Relaxed crystal structures

SrCoF5 (P21/c), relaxed in r2SCAN+U:
{"group": "P2_1/c", "cell": {"a": 6.98, "b": 7.217, "c": 14.649, "beta": 94.22}, "sites": [["Sr", "4e", 0.0008, 0.1505, 0.1338], ["Sr", "4e", 0.3068, 0.1598, 0.4143], ["Co", "4e", 0.1911, 0.6814, 0.128], ["Co", "4e", 0.4932, 0.6201, 0.3371], ["F", "4e", 0.0023, 0.0118, 0.6086], ["F", "4e", 0.0324, 0.698, 0.708], ["F", "4e", 0.037, 0.6749, 0.5377], ["F", "4e", 0.308, 0.503, 0.4073], ["F", "4e", 0.3125, 0.5478, 0.2315], ["F", "4e", 0.3135, 0.1553, 0.2419], ["F", "4e", 0.3183, 0.1972, 0.0687], ["F", "4e", 0.3434, 0.67, 0.8513], ["F", "4e", 0.3452, 0.5814, 0.0429], ["F", "4e", 0.3961, 0.6369, 0.6486]]}

Na5Co3F12 (P-62m), relaxed in r2SCAN+U:
{"group": "P-62m", "cell": {"a": 9.308, "c": 3.173}, "sites": [["Na", "2c", "1/3", "2/3", 0], ["Na", "3f", 0.2887, 0, 0], ["Co", "3g", 0.6659, 0, 0.5], ["F", "3f", 0.5326, 0, 0], ["F", "3f", 0.8048, 0, 0], ["F", "6k", 0.2051, 0.4453, 0.5]]}

Na5Co3F12 (P-1), relaxed in r2SCAN+U:
{"group": "P-1", "cell": {"a": 5.407, "b": 5.671, "c": 7.776, "alpha": 89.75, "beta": 90.37, "gamma": 90.3}, "sites": [["Co", "1a", 0, 0, 0], ["Co", "1b", 0, 0, 0.5], ["Co", "1h", 0.5, 0.5, 0.5], ["Na", "1e", 0.5, 0.5, 0], ["Na", "2i", 0.5193, 0.9314, 0.2514], ["Na", "2i", 0.9853, 0.4427, 0.257], ["F", "2i", 0.1144, 0.0467, 0.2421], ["F", "2i", 0.3821, 0.5541, 0.2638], ["F", "2i", 0.7116, 0.1701, 0.0534], ["F", "2i", 0.157, 0.2872, 0.9397], ["F", "2i", 0.8065, 0.7065, 0.4419], ["F", "2i", 0.2964, 0.8003, 0.5671]]}

CaCo2F6 (P-31m), relaxed in r2SCAN+U:
{"group": "P-31m", "cell": {"a": 5.313, "c": 4.817}, "sites": [["Ca", "1a", 0, 0, 0], ["Co", "2d", "1/3", "2/3", 0.5], ["F", "6k", 0.3475, 0, 0.2757]]}

AgCoF6 (P-1), relaxed in r2SCAN+U:
{"group": "P-1", "cell": {"a": 4.908, "b": 5.049, "c": 5.379, "alpha": 64.42, "beta": 89.26, "gamma": 63.42}, "sites": [["Ag", "1a", 0, 0, 0], ["Co", "1f", 0.5, 0, 0.5], ["F", "2i", 0.1099, 0.1372, 0.2526], ["F", "2i", 0.2434, 0.1619, 0.7494], ["F", "2i", 0.4456, 0.4102, 0.2894]]}

AgCoF6 (P-1), relaxed in B3LYP:
{"group": "P-1", "cell": {"a": 5.154, "b": 5.448, "c": 5.457, "alpha": 63.59, "beta": 89.75, "gamma": 63.17}, "sites": [["Ag", "1a", 0, 0, 0], ["Co", "1f", 0.5, 0, 0.5], ["F", "2i", 0.1269, 0.1093, 0.2519], ["F", "2i", 0.2487, 0.1202, 0.7602], ["F", "2i", 0.4122, 0.3979, 0.2979]]}

CaCoF6 (R-3), relaxed in r2SCAN+U:
{"group": "R-3", "cell": {"a": 5.105, "c": 13.934}, "sites": [["Ca", "3a", 0, 0, 0], ["Co", "3b", 0, 0, 0.5], ["F", "18f", -0.0097, 0.2807, 0.5737]]}
